Relaxed crystal structures

HfZrBe2B2 (Pmmm), relaxed in r2SCAN:
{"group": "Pmmm", "cell": {"a": 3.376, "b": 3.482, "c": 5.88}, "sites": [["Hf", "1a", 0, 0, 0], ["Zr", "1d", 0.5, 0, 0.5], ["Be", "2r", 0, 0.5, 0.3198], ["B", "2t", 0.5, 0.5, 0.1508]]}

HfIr3B2 (P6/mmm), relaxed in r2SCAN:
{"group": "P6/mmm", "cell": {"a": 5.399, "c": 3.051}, "sites": [["Hf", "1a", 0, 0, 0], ["Ir", "3g", 0.5, 0, 0.5], ["B", "2c", "1/3", "2/3", 0]]}

HfIr2B2 (Cc), relaxed in r2SCAN:
{"group": "Cc", "cell": {"a": 8.37, "b": 5.029, "c": 5.793, "beta": 101.03}, "sites": [["Hf", "4a", 0, 0.11, 0], ["Ir", "4a", 0.1945, 0.6029, 0.2026], ["Ir", "4a", 0.3452, 0.0877, 0.1051], ["B", "4a", 0.019, 0.3682, 0.3629], ["B", "4a", 0.1998, 0.2059, 0.3645]]}

HfRh2B2 (Cc), relaxed in r2SCAN:
{"group": "Cc", "cell": {"a": 8.336, "b": 4.972, "c": 5.778, "beta": 101.06}, "sites": [["Hf", "4a", 0, 0.1143, 0], ["Rh", "4a", 0.1951, 0.6021, 0.2039], ["Rh", "4a", 0.3466, 0.0884, 0.1066], ["B", "4a", 0.0185, 0.3672, 0.367], ["B", "4a", 0.1997, 0.2033, 0.3665]]}

HfTaIr4B4 (P1), relaxed in r2SCAN:
{"group": "P1", "cell": {"a": 4.815, "b": 4.782, "c": 5.938, "alpha": 99.25, "beta": 100.73, "gamma": 61.24}, "sites": [["Hf", "1a", 0.889, 0.111, 0], ["Ta", "1a", 0.1156, 0.8936, 0.5018], ["Ir", "1a", 0.5863, 0.8001, 0.1961], ["Ir", "1a", 0.8052, 0.5885, 0.6882], ["Ir", "1a", 0.2431, 0.4537, 0.1103], ["Ir", "1a", 0.4439, 0.2514, 0.5927], ["B", "1a", 0.6514, 0.3844, 0.3583], ["B", "1a", 0.3886, 0.6445, 0.8541], ["B", "1a", -0.0004, 0.4007, 0.36], ["B", "1a", 0.4014, 0.0038, 0.8586]]}

HfNbIr4B4 (P1), relaxed in r2SCAN:
{"group": "P1", "cell": {"a": 4.824, "b": 4.792, "c": 5.928, "alpha": 99.38, "beta": 100.48, "gamma": 61.25}, "sites": [["Hf", "1a", 0.889, 0.111, 0], ["Nb", "1a", 0.1146, 0.8939, 0.5023], ["Ir", "1a", 0.5869, 0.8002, 0.194], ["Ir", "1a", 0.8011, 0.587, 0.6894], ["Ir", "1a", 0.2448, 0.4516, 0.1086], ["Ir", "1a", 0.4406, 0.2519, 0.5944], ["B", "1a", 0.649, 0.3865, 0.3584], ["B", "1a", 0.3887, 0.6445, 0.8551], ["B", "1a", -0.002, 0.403, 0.3605], ["B", "1a", 0.4022, 0.0029, 0.8586]]}

HfTaRh4B4 (P1), relaxed in r2SCAN:
{"group": "P1", "cell": {"a": 4.791, "b": 4.762, "c": 5.886, "alpha": 99.46, "beta": 100.46, "gamma": 60.99}, "sites": [["Hf", "1a", 0.886, 0.114, 0], ["Ta", "1a", 0.1168, 0.8916, 0.501], ["Rh", "1a", 0.5849, 0.8009, 0.1979], ["Rh", "1a", 0.8014, 0.5887, 0.6919], ["Rh", "1a", 0.2478, 0.4522, 0.1079], ["Rh", "1a", 0.4432, 0.2534, 0.5963], ["B", "1a", 0.6504, 0.3869, 0.3624], ["B", "1a", 0.3849, 0.6487, 0.8567], ["B", "1a", 0.0018, 0.4033, 0.3622], ["B", "1a", 0.397, 0.0061, 0.8585]]}

HfNbRh4B4 (P1), relaxed in r2SCAN:
{"group": "P1", "cell": {"a": 4.802, "b": 4.773, "c": 5.875, "alpha": 99.51, "beta": 100.29, "gamma": 61.05}, "sites": [["Hf", "1a", 0.886, 0.114, 0], ["Nb", "1a", 0.1158, 0.893, 0.502], ["Rh", "1a", 0.5861, 0.8004, 0.1962], ["Rh", "1a", 0.7987, 0.5885, 0.6932], ["Rh", "1a", 0.2494, 0.4501, 0.1071], ["Rh", "1a", 0.4401, 0.2552, 0.5976], ["B", "1a", 0.6487, 0.3891, 0.3629], ["B", "1a", 0.3851, 0.6489, 0.8579], ["B", "1a", 0, 0.4057, 0.3627], ["B", "1a", 0.3985, 0.0054, 0.859]]}

HfTa2Ru2B2 (Cmmm), relaxed in r2SCAN:
{"group": "Cmmm", "cell": {"a": 3.121, "b": 18.101, "c": 3.269}, "sites": [["Hf", "2a", 0, 0, 0], ["Ru", "4j", 0, 0.4117, 0.5], ["Ta", "4i", 0, 0.1801, 0], ["B", "4j", 0, 0.2763, 0.5]]}

HfTa2Os2B2 (Cmmm), relaxed in r2SCAN:
{"group": "Cmmm", "cell": {"a": 3.137, "b": 18.144, "c": 3.267}, "sites": [["Hf", "2a", 0, 0, 0], ["Os", "4j", 0, 0.4112, 0.5], ["Ta", "4i", 0, 0.181, 0], ["B", "4j", 0, 0.2764, 0.5]]}

HfTa2Ir2B2 (Cmmm), relaxed in r2SCAN:
{"group": "Cmmm", "cell": {"a": 3.013, "b": 17.341, "c": 3.589}, "sites": [["Hf", "2a", 0, 0, 0], ["Ir", "4j", 0, 0.4122, 0.5], ["Ta", "4i", 0, 0.1811, 0], ["B", "4j", 0, 0.2782, 0.5]]}
